Relaxed structures from a DFT study of an O vacancy holding one H in amorphous InGaZnO4 of low density (4.75 g/cm³)

They can include metastable forms and reference structures, such as a clean host or a free molecule. Learned potentials proposed many of the starting structures, and made any amorphous part.

A periodic cell (Ga24HIn24O95Zn24, charge +1), relaxed in r2SCAN:
168
Lattice="13.6523 0 0 0 13.6523 0 0 0 13.6523" pbc="T T T"
In 10.915 9.527 0.01
Zn 7.862 5.059 0.141
In 12.737 12.834 0.2
O 6.088 0.529 0.259
O 11.453 7.636 0.483
O 9.73 5 0.596
O 8.843 9.528 0.736
O 12.389 10.812 0.657
In 2.038 1.832 0.825
O 7.516 6.95 1.035
Zn 9.488 13.542 1.05
O 6.644 3.936 1.117
Ga 0.771 5.284 1.13
In 5.334 7.719 1.135
Ga 7.601 10.818 1.252
O 3.728 9.091 1.446
O 11.371 0.031 1.534
O 4.111 2.085 1.502
O 0.445 8.675 1.545
O 1.698 3.71 1.594
Zn 4.942 0.253 1.778
O 8.491 12.117 2.111
Ga 2.122 8.655 2.179
Ga 13.437 10.362 2.17
O 3.702 12.498 2.192
Ga 9.867 4.88 2.396
In 12.326 7.546 2.381
O 6.351 10.057 2.381
H 2.411 6.393 2.473
O 13.638 12.23 2.45
O 8.997 1.061 2.579
Zn 10.778 1.692 2.742
O 13.564 5.903 2.684
Zn 8.436 7.127 2.683
In 4.385 10.642 2.688
O 1.643 1.271 2.876
Ga 6.486 4.322 2.863
O 10.466 6.58 2.995
In 1.863 12.893 3.039
In 3.275 3.289 3.145
O 10.812 3.551 3.091
O 1.819 10.348 3.06
O 2.594 7.036 3.195
O 5.631 7.527 3.191
O 6.208 0.287 3.264
O 4.724 4.894 3.311
O 8.114 5.18 3.296
O 12.257 9.486 3.329
Zn 12.076 13.047 3.329
Ga 7.968 13.404 3.328
Zn 6.89 8.997 3.864
O 12.222 1.259 4.018
Ga 4.333 6.569 4.04
In 0.397 2.315 4.252
O 6.793 3.166 4.288
O 8.5 8.015 4.334
O 1.814 3.905 4.43
Ga 5.877 1.59 4.465
O 4.07 1.981 4.655
In 0.517 5.598 4.668
O 3.936 10.128 4.729
Ga 2.156 10.575 4.909
Zn 11.106 3.694 4.964
In 10.338 6.984 5.099
O 2.049 12.437 5.077
O 11.419 12.498 5.108
O 8.16 12.829 5.058
O 13.009 3.959 5.244
O 12.434 7.216 5.191
Zn 12.714 9.31 5.156
In 7.893 4.587 5.502
O 4.014 7.264 5.677
O 6.457 9.4 5.693
O 9.919 5.016 5.756
O 0.93 9.683 5.822
Ga 9.731 12.195 5.773
O 0.32 1.082 6.049
Ga 4.702 8.999 6.032
In 11.869 0.624 6.236
O 5.903 0.933 6.194
Zn 7.626 7.811 6.221
Ga 4.197 1.739 6.516
O 1.021 6.238 6.541
O 11.269 2.567 6.585
O 6.869 6.051 6.564
Ga 1.554 13.444 6.579
O 9.469 10.698 6.745
O 9.505 7.78 6.8
O 9.72 0.058 6.984
Zn 13.159 3.201 6.99
O 12.234 9.365 7.046
In 7.565 0.087 7.053
O 8.161 3.295 7.124
Zn 7.621 10.212 7.218
In 13.069 7.355 7.323
O 2.832 0.906 7.365
O 4.934 3.158 7.388
In 2.622 7.312 7.479
Zn 9.974 3.498 7.703
O 3.921 9.002 7.681
O 6.935 11.934 7.832
O 0.936 12.28 7.826
In 0.49 10.232 7.861
Ga 6.642 2.979 8.1
O 6.981 8.599 8.186
In 10.903 10.483 8.303
O 0.978 8.303 8.39
O 12.19 0.592 8.547
O 11.568 6.509 8.515
Ga 9.925 7.379 8.48
O 0.455 3.041 8.552
In 6.745 6.467 8.636
Zn 4.18 4.347 8.725
O 2.882 5.693 8.697
Zn 10.279 0.086 8.819
O 7.196 1.362 8.794
Zn 1.938 1.717 8.952
O 11.121 3.672 9.211
Zn 1.36 4.682 9.229
Zn 5.212 8.991 9.199
O 6.213 4.412 9.267
O 12.738 10.911 9.28
O 8.739 6.269 9.374
O 10.094 8.926 9.442
O 9.95 11.916 9.514
Zn 12.487 2.315 9.639
In 13.33 12.816 9.635
O 2.959 3.164 9.771
In 6.612 11.755 9.805
Ga 11.689 5.264 9.903
O 5.395 7.19 10.024
O 1.172 0.435 10.24
O 13.46 5.241 10.365
O 5.062 10.504 10.388
O 9.911 0.87 10.517
In 7.964 1.322 10.77
Ga 9.284 9.628 10.911
O 7.72 10.47 11.009
O 6.694 13.335 11.124
Zn 6.429 4.17 11.166
Ga 8.989 6.289 11.197
O 10.705 5.702 11.428
O 13.35 2.595 11.457
In 10.338 12.619 11.472
Ga 3.133 3.38 11.573
Zn 5.475 6.883 11.846
O 12.393 13.032 11.758
Ga 0.814 1.165 11.871
Ga 0.156 4.346 11.946
O 7.418 5.71 11.985
O 9.074 8.009 11.961
Zn 5.989 10.15 12.023
O 10.471 10.545 11.977
O 7.318 2.717 12.074
O 1.977 4.732 12.074
O 4.795 3.746 12.17
O 2.469 1.903 12.434
Ga 7.027 12.993 12.899
O 8.886 13.218 12.938
O 6.218 8.507 12.976
Zn 11.279 5.825 13.335
O 4.461 6.47 13.396
Ga 7.988 8.203 13.42
O 13.044 4.941 13.514
Zn 2.673 5.946 13.499
O 6.491 11.361 13.531
O 0.694 0.44 13.591
In 5.723 2.517 13.57

A periodic cell (Ga24HIn24O95Zn24, charge +1), relaxed in HSE06:
168
Lattice="13.6523 0 0 0 13.6523 0 0 0 13.6523" pbc="T T T"
O 6.068 0.538 0.247
Zn 7.864 5.065 0.152
In 12.708 12.849 0.153
O 11.487 7.657 0.467
O 9.732 5.009 0.606
O 12.283 10.844 0.625
O 8.819 9.523 0.739
In 2.027 1.794 0.856
O 7.498 6.957 1.024
O 6.65 3.923 1.125
Ga 0.772 5.248 1.148
In 5.307 7.733 1.118
Zn 9.498 13.543 1.054
Ga 7.597 10.83 1.268
O 3.756 9.141 1.42
O 11.394 0.043 1.513
O 4.092 2.103 1.514
O 1.633 3.648 1.637
O 0.46 8.768 1.585
Zn 4.947 0.274 1.794
Ga 13.286 10.364 2.117
O 8.498 12.129 2.109
Ga 2.149 8.752 2.177
O 3.728 12.513 2.205
Ga 9.872 4.883 2.404
H 2.402 6.473 2.424
In 12.322 7.536 2.37
O 6.359 10.135 2.439
O 13.628 12.155 2.482
O 9.03 1.051 2.596
Zn 10.803 1.713 2.718
O 13.584 5.932 2.697
Zn 8.426 7.12 2.674
In 4.381 10.658 2.732
O 1.602 1.178 2.862
Ga 6.491 4.335 2.864
O 10.473 6.586 2.979
In 1.87 12.811 3.028
In 3.291 3.316 3.135
O 10.829 3.563 3.089
O 2.62 7.105 3.139
O 2.017 10.41 3.103
O 5.628 7.562 3.161
O 6.242 0.339 3.256
O 4.726 4.921 3.292
O 8.12 5.181 3.283
O 12.201 9.454 3.319
Zn 12.089 13.058 3.322
Ga 7.983 13.408 3.335
Zn 6.9 9.027 3.88
O 12.235 1.257 4.008
Ga 4.331 6.606 4.004
In 0.419 2.284 4.221
O 6.789 3.203 4.306
O 8.503 8.013 4.321
O 1.818 3.882 4.413
Ga 5.89 1.617 4.468
O 4.088 2.015 4.651
In 0.516 5.563 4.664
O 4.009 10.179 4.815
Zn 11.131 3.703 4.969
Ga 2.227 10.6 4.963
In 10.33 6.998 5.077
Zn 12.74 9.3 5.143
O 2.068 12.457 5.087
O 11.398 12.523 5.113
O 8.156 12.817 5.061
O 13.039 3.92 5.234
O 12.412 7.225 5.201
In 7.908 4.591 5.515
O 9.919 5.03 5.694
O 4.016 7.269 5.651
O 6.483 9.367 5.724
O 0.936 9.731 5.805
Ga 9.721 12.2 5.793
O 0.313 1.086 6.048
Ga 4.728 8.981 6.061
In 11.861 0.624 6.219
O 5.905 0.936 6.184
Zn 7.639 7.794 6.226
Ga 4.2 1.741 6.505
O 1.014 6.275 6.494
O 11.283 2.557 6.586
O 6.886 6.038 6.582
Ga 1.556 13.449 6.58
O 9.516 7.763 6.796
O 9.478 10.711 6.776
O 9.686 0.067 6.99
Zn 13.211 3.126 6.968
O 12.249 9.372 7.044
In 7.539 0.065 7.054
O 8.172 3.316 7.143
In 13.064 7.362 7.309
Zn 7.627 10.208 7.253
O 2.834 0.913 7.355
O 4.936 3.147 7.389
In 2.617 7.291 7.463
Zn 9.986 3.44 7.732
O 3.922 8.953 7.691
O 0.952 12.275 7.824
In 0.499 10.231 7.851
O 6.916 11.931 7.857
Ga 6.643 2.985 8.095
O 6.975 8.588 8.211
In 10.927 10.466 8.313
O 0.981 8.302 8.355
O 12.197 0.58 8.544
O 11.583 6.517 8.524
Ga 9.934 7.374 8.477
O 0.471 3.021 8.561
In 6.755 6.468 8.645
Zn 4.178 4.331 8.731
O 2.862 5.662 8.654
Zn 10.29 0.066 8.812
O 7.181 1.362 8.777
Zn 1.961 1.702 8.971
O 11.125 3.668 9.236
Zn 5.192 8.965 9.223
O 6.214 4.409 9.266
Zn 1.362 4.662 9.262
O 12.766 10.907 9.271
O 8.742 6.281 9.378
O 10.086 8.924 9.435
O 9.997 11.901 9.51
Zn 12.504 2.318 9.647
In 13.334 12.809 9.625
O 2.973 3.15 9.8
In 6.522 11.759 9.809
Ga 11.69 5.267 9.91
O 5.389 7.158 10.022
O 1.175 0.41 10.252
O 13.453 5.215 10.387
O 5.011 10.493 10.404
O 9.863 0.843 10.503
In 7.931 1.306 10.744
Ga 9.24 9.632 10.879
O 7.672 10.461 10.95
O 6.676 13.324 11.124
Zn 6.433 4.16 11.167
Ga 8.986 6.297 11.198
O 10.701 5.719 11.425
O 13.367 2.571 11.475
In 10.309 12.613 11.462
Ga 3.138 3.363 11.601
O 12.355 13.011 11.741
Zn 5.467 6.889 11.849
Ga 0.842 1.151 11.879
Ga 0.152 4.323 11.966
O 7.426 5.699 11.985
O 9.046 8.02 11.956
Zn 5.969 10.168 12.037
O 10.407 10.54 11.966
O 7.305 2.689 12.054
O 1.971 4.71 12.072
O 4.8 3.734 12.185
O 2.473 1.893 12.472
Ga 7.024 13.006 12.902
O 8.882 13.216 12.94
O 6.202 8.515 12.974
Zn 11.283 5.821 13.334
O 4.437 6.494 13.391
Ga 7.963 8.208 13.416
O 13.038 4.919 13.529
Zn 2.651 5.958 13.486
O 6.514 11.368 13.528
O 0.7 0.4 13.581
In 5.734 2.519 13.573
In 10.863 9.507 13.622
